Relaxed structures: P-6m2 WN(0001) on P63/mmc La(0001)

7 cells of WN(0001) on 4 of La(0001), with [1-540] along [11-20]; the film is strained by −0.4% and −0.4% in the plane and +0.4% along its normal. The learned potential PET-MAD placed the film on the substrate, for up to three pairs of terminations. DFT then relaxed up to 6 Å on each side of the interface, with the rest of the substrate held and the rest of the film rigid, and the same atoms of each slab alone.

The interface (16 La, 28 N and 28 W atoms), relaxed in r2SCAN+rVV10:
72
Lattice="7.5005 0 0 -3.7503 6.4957 0 0 0 33.6" pbc="T T F"
La 0.004 2.159 6.617
La 3.754 2.159 6.617
La -1.871 5.407 6.617
La 1.879 5.407 6.617
La -1.863 3.236 9.386
La 1.887 3.236 9.386
La -3.738 6.484 9.386
La 0.012 6.484 9.386
La 4.025 2.106 12.272
La -1.675 5.661 12.33
La 0.085 2.4 12.599
La 2.186 5.358 12.563
La 5.136 0.423 15.285
La 1.261 1.097 15.269
La -0.623 3.934 15.288
La 3.451 4.091 15.413
N -0.235 2.184 17.235
N 2.962 5.901 17.215
N 1.918 0.311 17.331
N 4.558 1.284 17.33
N 2.41 3.071 17.287
N 5.122 4.032 17.261
N 0.3 4.997 17.272
W 3.506 0.017 18.545
W 6.19 0.949 18.515
W 1.354 1.873 18.544
W 4.037 2.804 18.538
W -0.779 3.729 18.526
W 1.893 4.658 18.509
W -2.931 5.582 18.512
N -0.252 2.181 19.941
N 5.111 4.043 19.948
N 0.294 4.96 19.949
N 2.965 5.891 19.934
N 1.89 0.318 19.965
N 4.581 1.256 19.964
N 2.427 3.114 19.959
W 3.503 0.015 21.405
W 6.186 0.942 21.398
W 1.355 1.876 21.408
W 4.043 2.808 21.404
W -0.783 3.73 21.404
W 1.899 4.662 21.395
W -2.934 5.586 21.396
N 1.896 0.327 22.836
N 4.575 1.255 22.836
N -0.247 2.183 22.836
N 2.432 3.111 22.836
N 5.111 4.039 22.836
N 0.289 4.967 22.836
N 2.968 5.895 22.836
W 3.505 0.023 24.287
W 6.184 0.951 24.287
W 1.362 1.879 24.287
W 4.041 2.807 24.287
W -0.781 3.735 24.287
W 1.898 4.663 24.287
W -2.924 5.591 24.287
N 1.897 0.331 25.669
N 4.576 1.259 25.669
N -0.246 2.187 25.669
N 2.433 3.115 25.669
N 5.112 4.043 25.669
N 0.29 4.971 25.669
N 2.969 5.899 25.669
W 3.502 0.022 27.097
W 6.181 0.95 27.097
W 1.359 1.878 27.097
W 4.038 2.806 27.097
W -0.784 3.734 27.097
W 1.895 4.662 27.097
W -2.927 5.59 27.097

The strained slab of P-6m2 WN(0001) alone (28 N and 28 W atoms), relaxed in r2SCAN+rVV10:
56
Lattice="7.5005 0 0 -3.7503 6.4957 0 0 0 23.04" pbc="T T F"
N 1.853 0.328 6.648
N 4.532 1.256 6.648
N -0.29 2.184 6.648
N 2.389 3.112 6.648
N 5.068 4.04 6.648
N 0.246 4.968 6.648
N 2.925 5.896 6.648
W 3.46 0.018 7.777
W 6.139 0.946 7.777
W 1.317 1.874 7.777
W 3.996 2.802 7.777
W -0.826 3.73 7.777
W 1.853 4.658 7.777
W -2.969 5.586 7.777
N 1.851 0.328 9.302
N 4.529 1.256 9.302
N -0.292 2.184 9.302
N 2.386 3.111 9.302
N 5.065 4.039 9.302
N 0.243 4.967 9.302
N 2.922 5.895 9.302
W 3.458 0.019 10.688
W 6.137 0.947 10.688
W 1.315 1.875 10.688
W 3.994 2.803 10.688
W -0.828 3.731 10.688
W 1.851 4.659 10.688
W -2.971 5.587 10.688
N 1.856 0.324 12.126
N 4.535 1.252 12.126
N -0.287 2.18 12.126
N 2.392 3.108 12.126
N 5.071 4.036 12.126
N 0.249 4.964 12.126
N 2.928 5.892 12.126
W 3.465 0.021 13.578
W 6.144 0.949 13.578
W 1.322 1.877 13.578
W 4.001 2.804 13.578
W -0.821 3.733 13.578
W 1.858 4.66 13.578
W -2.964 5.588 13.578
N 1.857 0.328 14.959
N 4.536 1.256 14.959
N -0.286 2.184 14.959
N 2.393 3.112 14.959
N 5.071 4.04 14.959
N 0.25 4.968 14.959
N 2.928 5.896 14.959
W 3.462 0.019 16.387
W 6.141 0.947 16.387
W 1.319 1.875 16.387
W 3.998 2.803 16.387
W -0.824 3.731 16.387
W 1.855 4.659 16.387
W -2.967 5.587 16.387

The interface (16 La, 28 N and 28 W atoms), relaxed in r2SCAN+rVV10:
72
Lattice="7.5005 0 0 -3.7503 6.4957 0 0 0 34.56" pbc="T T F"
La 0.004 2.159 6.719
La 3.754 2.159 6.719
La -1.871 5.407 6.719
La 1.879 5.407 6.719
La -1.863 3.236 9.488
La 1.887 3.236 9.488
La -3.738 6.484 9.488
La 0.012 6.484 9.488
La 1.874 1.025 12.489
La 5.648 1.046 12.498
La 0.05 4.284 12.493
La 3.82 4.345 12.525
La 2.19 3.205 15.455
La -1.651 3.32 15.489
La -0.03 6.439 15.518
La 0.117 0.07 15.553
W 2.298 1.378 18.209
W 4.96 2.271 18.183
W 0.212 3.243 18.158
W 2.902 4.196 18.223
W -1.961 5.121 18.163
W 7.121 0.507 18.323
W 0.739 5.998 18.279
N -1.431 3.559 19.645
N 5.51 0.786 19.727
N 0.722 1.728 19.7
N 3.4 2.632 19.671
N 1.257 4.457 19.703
N 3.954 5.41 19.702
N -0.904 6.319 19.667
W 7.15 0.462 21.104
W 2.33 1.392 21.073
W 5.003 2.344 21.085
W 0.17 3.252 21.082
W 2.865 4.168 21.084
W -1.956 5.092 21.083
W 0.709 6.025 21.096
N 5.541 0.771 22.526
N 0.722 1.694 22.521
N 3.396 2.626 22.521
N -1.424 3.556 22.533
N 1.252 4.486 22.527
N 3.932 5.409 22.529
N -0.89 6.345 22.521
W 7.148 0.463 23.968
W 2.326 1.391 23.968
W 5.005 2.319 23.968
W 0.183 3.247 23.968
W 2.862 4.175 23.968
W -1.96 5.103 23.968
W 0.719 6.03 23.968
N 5.541 0.773 25.344
N 0.719 1.701 25.344
N 3.398 2.629 25.344
N -1.424 3.557 25.344
N 1.255 4.485 25.344
N 3.934 5.413 25.344
N -0.888 6.341 25.344
W 7.149 0.465 26.88
W 2.327 1.393 26.88
W 5.006 2.321 26.88
W 0.184 3.249 26.88
W 2.863 4.177 26.88
W -1.959 5.105 26.88
W 0.72 6.032 26.88
N 5.539 0.774 28.014
N 0.718 1.702 28.014
N 3.396 2.63 28.014
N -1.425 3.558 28.014
N 1.253 4.486 28.014
N 3.932 5.414 28.014
N -0.89 6.342 28.014

The strained slab of P-6m2 WN(0001) alone (28 N and 28 W atoms), relaxed in r2SCAN+rVV10:
56
Lattice="7.5005 0 0 -3.7503 6.4957 0 0 0 23.04" pbc="T T F"
W 0.092 0.213 6.612
W 2.771 1.141 6.612
W 5.45 2.069 6.612
W 0.628 2.997 6.612
W 3.307 3.925 6.612
W -1.515 4.853 6.612
W 1.164 5.781 6.612
N 5.987 0.522 8.039
N 1.165 1.45 8.038
N 3.844 2.378 8.038
N -0.977 3.306 8.038
N 1.701 4.234 8.038
N 4.38 5.162 8.038
N -0.442 6.09 8.038
W 0.088 0.217 9.454
W 2.767 1.145 9.454
W 5.445 2.073 9.454
W 0.624 3.001 9.454
W 3.302 3.929 9.454
W -1.519 4.856 9.454
W 1.159 5.785 9.454
N 5.981 0.522 10.906
N 1.159 1.45 10.906
N 3.838 2.378 10.906
N -0.983 3.305 10.906
N 1.695 4.234 10.906
N 4.374 5.161 10.906
N -0.448 6.089 10.906
W 0.083 0.216 12.344
W 2.762 1.144 12.344
W 5.441 2.072 12.344
W 0.619 3 12.344
W 3.298 3.928 12.344
W -1.524 4.856 12.344
W 1.155 5.784 12.344
N 5.977 0.526 13.719
N 1.155 1.454 13.719
N 3.834 2.382 13.719
N -0.988 3.31 13.719
N 1.691 4.238 13.719
N 4.369 5.166 13.719
N -0.452 6.094 13.719
W 0.084 0.218 15.255
W 2.763 1.146 15.255
W 5.441 2.074 15.255
W 0.62 3.002 15.255
W 3.299 3.93 15.255
W -1.523 4.858 15.255
W 1.156 5.786 15.255
N 5.975 0.528 16.389
N 1.154 1.456 16.389
N 3.832 2.384 16.389
N -0.99 3.312 16.389
N 1.689 4.24 16.389
N 4.368 5.168 16.389
N -0.454 6.096 16.389
